Relaxed surfaces of Sm5GaFe2 (I4/mcm)

Miller indices refer to the conventional cell with roughly a = 7.9 Å, c = 13.2 Å. A slab's termination, or an adsorbate's site, needn't be the most stable one. Unless it was free, the lattice is the bulk crystal's, which may come from another functional.

A (001) slab (16 Fe, 8 Ga and 40 Sm atoms, net moment 8.6 μB), relaxed in r2SCAN:
64
Lattice="11.0985 0 0 0 10.9748 0 0 0 28.9525" pbc="T T F"
Ga 0.16 0.018 8.168
Ga 5.39 5.469 8.168
Sm 2.689 6.302 9.069
Sm 2.86 10.16 9.069
Sm 8.369 0.765 9.239
Sm 4.78 2.71 9.219
Sm 0.769 2.778 9.219
Sm 8.279 4.723 9.239
Sm 6.345 8.181 9.214
Sm 10.302 8.281 9.214
Fe 2.783 1.515 10.996
Fe 2.766 3.972 10.996
Fe 1.603 8.242 10.963
Fe 3.946 8.22 10.963
Fe 7.159 2.727 11.06
Fe 9.489 2.761 11.06
Fe 8.338 7.056 11.058
Fe 8.31 9.406 11.058
Sm 0.048 0.024 11.257
Sm 5.502 5.463 11.257
Sm 11.075 5.509 11.258
Sm 5.572 10.953 11.258
Sm 8.335 0.855 13.029
Sm 4.61 2.721 12.999
Sm 0.94 2.766 12.999
Sm 8.313 4.633 13.029
Sm 2.748 6.374 13.021
Sm 6.449 8.211 13.046
Sm 10.199 8.251 13.046
Sm 2.801 10.088 13.021
Ga 0.011 0.02 14.492
Ga 0.011 5.507 14.461
Ga 5.539 5.468 14.492
Ga 5.539 10.955 14.461
Sm 2.748 0.887 15.932
Sm 6.449 2.724 15.906
Sm 10.199 2.764 15.906
Sm 2.801 4.601 15.932
Sm 8.335 6.342 15.923
Sm 8.313 10.12 15.923
Sm 4.61 8.209 15.954
Sm 0.94 8.253 15.954
Sm 11.075 0.022 17.695
Sm 0.048 5.512 17.695
Sm 5.572 5.466 17.695
Sm 5.502 10.951 17.695
Fe 8.338 1.568 17.894
Fe 8.31 3.919 17.894
Fe 7.159 8.214 17.893
Fe 9.489 8.248 17.893
Fe 3.946 2.733 17.99
Fe 1.603 2.754 17.99
Fe 2.783 7.002 17.957
Fe 2.766 9.46 17.957
Sm 6.345 2.694 19.738
Sm 10.302 2.793 19.738
Sm 8.369 6.252 19.714
Sm 4.78 8.197 19.733
Sm 0.769 8.265 19.733
Sm 8.279 10.21 19.714
Sm 2.689 0.815 19.884
Sm 2.86 4.673 19.884
Ga 0.16 5.506 20.785
Ga 5.39 10.957 20.785

A (001) slab (16 Fe, 8 Ga and 40 Sm atoms), relaxed in r2SCAN with the first 32 atoms held:
64
Lattice="11.0985 0 0 0 10.9748 0 0 0 27.5211" pbc="T T F"
Sm 0 0 11.103
Sm 5.549 0 11.103
Fe 8.324 1.524 11.103
Fe 1.604 2.744 11.103
Fe 3.945 2.744 11.103
Fe 8.324 3.964 11.103
Sm 0 5.487 11.103
Sm 5.549 5.487 11.103
Fe 2.775 7.011 11.103
Fe 7.153 8.231 11.103
Fe 9.494 8.231 11.103
Fe 2.775 9.451 11.103
Sm 2.775 0.861 13.045
Sm 6.455 2.744 13.026
Sm 10.193 2.744 13.026
Sm 2.775 4.627 13.045
Sm 8.324 6.348 13.045
Sm 0.905 8.231 13.026
Sm 4.644 8.231 13.026
Sm 8.324 10.114 13.045
Ga 0 0 14.476
Ga 5.549 0 14.476
Ga 0 5.487 14.476
Ga 5.549 5.487 14.476
Sm 8.324 0.861 15.908
Sm 0.905 2.744 15.927
Sm 4.644 2.744 15.927
Sm 8.324 4.627 15.908
Sm 2.775 6.348 15.908
Sm 6.455 8.231 15.927
Sm 10.193 8.231 15.927
Sm 2.775 10.114 15.908
Ga 0 0 8.125
Ga 5.549 0 8.125
Ga 0 5.487 8.125
Ga 5.549 5.487 8.125
Sm 2.775 0.827 9.055
Sm 2.775 4.661 9.055
Sm 8.324 6.314 9.055
Sm 8.324 10.148 9.055
Sm 6.374 2.744 9.215
Sm 10.273 2.744 9.215
Sm 0.825 8.231 9.215
Sm 4.724 8.231 9.215
Sm 0 0 17.634
Sm 5.549 0 17.634
Sm 0 5.487 17.634
Sm 5.549 5.487 17.634
Fe 2.775 1.527 17.927
Fe 7.154 2.744 17.924
Fe 9.494 2.744 17.924
Fe 2.775 3.96 17.927
Fe 8.324 7.015 17.927
Fe 1.604 8.231 17.924
Fe 3.945 8.231 17.924
Fe 8.324 9.448 17.927
Sm 0.787 2.744 19.626
Sm 4.762 2.744 19.626
Sm 6.337 8.231 19.626
Sm 10.311 8.231 19.626
Sm 8.324 0.796 19.726
Sm 8.324 4.692 19.726
Sm 2.775 6.283 19.726
Sm 2.775 10.179 19.726

A (112) slab (16 Fe, 8 Ga and 40 Sm atoms), relaxed in r2SCAN:
64
Lattice="8.6962 0 0 0 11.0985 0 0 0 32.4879" pbc="T T F"
Sm 5.955 6.294 8.014
Sm 5.974 10.154 8.009
Sm 2.194 6.271 8.777
Sm 2.197 10.201 8.774
Fe 4.334 8.236 9.223
Sm 6.231 2.686 9.636
Ga 7.994 0.063 9.894
Fe 3.665 1.489 9.898
Fe 3.67 3.897 9.897
Ga 7.992 5.313 9.898
Sm 0.946 2.691 10.042
Fe 2.695 8.239 10.847
Sm 8.305 8.238 10.932
Sm 5.042 6.244 11.176
Sm 5.04 10.24 11.168
Sm 1.807 5.485 12.027
Sm 1.808 10.993 12.023
Sm 3.949 2.69 12.558
Sm 7.334 0.857 12.935
Sm 7.334 4.517 12.931
Fe 0.911 2.689 13.191
Fe 0.085 7.074 13.908
Sm 2.82 8.24 13.895
Fe 0.087 9.402 13.907
Ga 4.45 5.448 14.179
Ga 4.45 11.031 14.178
Sm 6.143 8.241 14.298
Fe 8.014 2.689 15.084
Sm 1.553 0.803 15.336
Sm 1.554 4.576 15.338
Sm 4.976 2.69 15.834
Sm 7.004 5.465 16.239
Sm 7.003 11.014 16.25
Sm 0.334 8.239 16.654
Sm 3.757 6.353 17.152
Sm 3.756 10.125 17.15
Fe 5.992 8.239 17.404
Sm 7.864 2.692 18.19
Ga 0.861 5.481 18.31
Ga 0.861 10.997 18.309
Fe 5.225 1.525 18.58
Sm 2.49 2.691 18.593
Fe 5.224 3.853 18.581
Fe 4.4 8.238 19.297
Sm 6.673 6.406 19.553
Sm 6.673 10.067 19.557
Sm 1.362 8.239 19.931
Sm 3.503 5.444 20.465
Sm 3.504 11.034 20.461
Sm 0.269 0.695 21.312
Sm 0.271 4.691 21.32
Fe 2.617 2.69 21.641
Sm 5.702 2.689 21.556
Sm 4.365 8.24 22.446
Ga 6.013 5.612 22.594
Fe 1.646 7.039 22.59
Fe 1.64 9.446 22.591
Ga 6.015 10.863 22.591
Sm 7.776 8.236 22.852
Fe 0.977 2.687 23.265
Sm 3.117 0.722 23.711
Sm 3.113 4.651 23.714
Sm 8.053 0.745 24.474
Sm 8.033 4.605 24.479

A (101) slab (16 Fe, 8 Ga and 40 Sm atoms), relaxed in r2SCAN with the first 26 atoms held:
64
Lattice="8.6962 0 0 -1.7709 13.988 0 0 0 29.8242" pbc="T T F"
Fe 0.81 5.106 12.488
Fe 4.272 12.1 12.488
Sm 1.531 2.308 13.063
Sm 4.994 9.302 13.063
Sm 7.005 1.033 13.239
Sm 1.771 8.027 13.239
Sm 7.245 6.751 13.414
Sm 2.011 13.745 13.414
Fe 7.966 3.954 13.99
Fe 2.732 10.948 13.99
Sm 4.955 3.574 14.485
Sm -0.279 10.568 14.485
Ga 4.388 6.731 14.928
Ga -0.846 13.725 14.928
Sm 1.531 5.275 15.339
Sm 4.994 12.269 15.339
Fe 5.273 1.01 15.904
Fe 0.04 8.004 15.904
Sm 7.968 2.082 16.43
Sm 2.734 9.076 16.43
Sm 7.005 5.436 16.616
Sm 1.771 12.43 16.616
Sm 2.579 1.795 16.803
Sm 6.041 8.789 16.803
Fe 5.273 2.867 17.329
Fe 0.04 9.861 17.329
Sm 0.311 1.923 8.138
Sm 3.774 8.917 8.138
Sm 3.64 3.926 8.838
Ga 0.477 4.76 8.815
Sm 7.102 10.92 8.838
Ga 3.94 11.754 8.815
Sm 2.876 0.308 9.808
Sm 6.338 7.302 9.808
Sm 6.404 0.182 10.17
Sm 1.171 7.176 10.17
Fe 1.657 3.318 10.467
Fe 5.12 10.312 10.467
Fe 0.3 1.313 10.687
Fe 3.763 8.307 10.687
Sm 7.245 3.784 10.993
Sm 2.012 10.778 10.993
Ga 4.311 2.448 11.411
Ga -0.922 9.442 11.411
Sm 3.804 5.553 11.952
Sm -1.429 12.547 11.952
Sm 3.918 5.495 17.877
Sm -1.316 12.489 17.877
Ga 1.004 4.055 18.376
Ga 4.467 11.049 18.376
Sm 5.923 0.224 18.752
Sm 0.69 7.218 18.752
Fe 3.134 0.192 19.119
Fe 6.597 7.186 19.119
Fe 3.784 2.625 19.291
Fe 7.247 9.619 19.291
Sm 6.571 4.072 19.788
Sm 1.338 11.066 19.788
Sm 0.88 1.433 20.043
Sm 4.342 8.427 20.043
Sm 2.462 4.617 20.855
Sm 5.925 11.611 20.855
Sm 4.061 1.108 21.569
Sm 7.523 8.102 21.569
